Relaxed structures from a DFT study of the Al vacancy on Al-terminated θ-CuAl2(001)

They can include metastable forms and reference structures, such as a clean host or a free molecule. Learned potentials proposed many of the starting structures, and made any amorphous part.

A slab (Al63Cu32), relaxed in r2SCAN with the first 32 atoms held:
95
Lattice="12.0034 0 0 0 12.0034 0 0 0 23" pbc="T T F"
Cu 0 0 6.5
Cu 6.002 0 6.5
Cu 3.001 3.001 6.5
Cu 9.002 3.001 6.5
Cu 0 6.002 6.5
Cu 6.002 6.002 6.5
Cu 3.001 9.002 6.5
Cu 9.002 9.002 6.5
Al 3.957 0.956 7.7
Al 9.958 0.956 7.7
Al 0.956 2.045 7.7
Al 6.957 2.045 7.7
Al 5.046 3.957 7.7
Al 11.048 3.957 7.7
Al 2.045 5.046 7.7
Al 8.047 5.046 7.7
Al 3.957 6.957 7.7
Al 9.958 6.957 7.7
Al 0.956 8.047 7.7
Al 6.957 8.047 7.7
Al 5.046 9.958 7.7
Al 11.048 9.958 7.7
Al 2.045 11.048 7.7
Al 8.047 11.048 7.7
Cu 0 0 8.9
Cu 6.002 0 8.9
Cu 3.001 3.001 8.9
Cu 9.002 3.001 8.9
Cu 0 6.002 8.9
Cu 6.002 6.002 8.9
Cu 3.001 9.002 8.9
Cu 9.002 9.002 8.9
Al 5.044 2.046 10.037
Al 11.051 2.039 10.046
Al 0.962 3.954 10.046
Al 6.96 3.955 10.044
Al 9.96 5.044 10.048
Al 5.042 8.048 10.044
Al 11.049 8.044 10.044
Al 0.955 9.96 10.037
Al 6.956 9.962 10.044
Al 3.95 11.054 10.047
Al 8.044 0.949 10.054
Al 2.029 0.972 10.053
Al 3.957 5.046 10.054
Al 2.052 6.96 10.054
Al 8.042 6.962 10.053
Al 9.959 11.048 10.054
Cu 11.994 0.009 11.312
Cu 2.992 3.011 11.312
Cu 9.006 2.998 11.293
Cu 0.003 5.998 11.293
Cu 6.009 6.002 11.305
Cu 3.003 9.019 11.31
Cu 9.002 8.994 11.305
Cu 5.986 12.001 11.31
Al 3.922 0.978 12.41
Al 11.1 3.904 12.428
Al 2.024 11.083 12.409
Al 9.932 0.931 12.451
Al 6.951 2.036 12.462
Al 5.06 3.954 12.47
Al 8.062 5.033 12.473
Al 2.069 5.073 12.451
Al 9.971 6.942 12.473
Al 3.964 6.971 12.464
Al 0.965 8.053 12.462
Al 6.95 8.054 12.477
Al 11.051 9.944 12.469
Al 5.033 9.972 12.516
Al 8.034 11.04 12.464
Al 1.038 1.963 12.601
Cu 3.032 3.024 13.745
Cu 9.016 2.979 13.733
Cu 0.021 5.988 13.733
Cu 11.981 11.972 13.744
Cu 6.016 5.982 13.764
Cu 3.021 9.039 13.768
Cu 9.022 8.988 13.764
Cu 5.966 11.983 13.769
Al 3.632 11.373 14.559
Al 8.032 0.927 14.735
Al 5.075 2.073 14.715
Al 11.094 2.068 14.686
Al 0.932 3.911 14.685
Al 6.942 3.881 14.705
Al 9.976 5.027 14.711
Al 3.896 5.102 14.709
Al 8.129 6.875 14.7
Al 2.072 6.974 14.735
Al 5.101 8.066 14.715
Al 11.123 8.063 14.705
Al 0.928 9.93 14.715
Al 6.939 9.903 14.715
Al 9.904 11.107 14.709
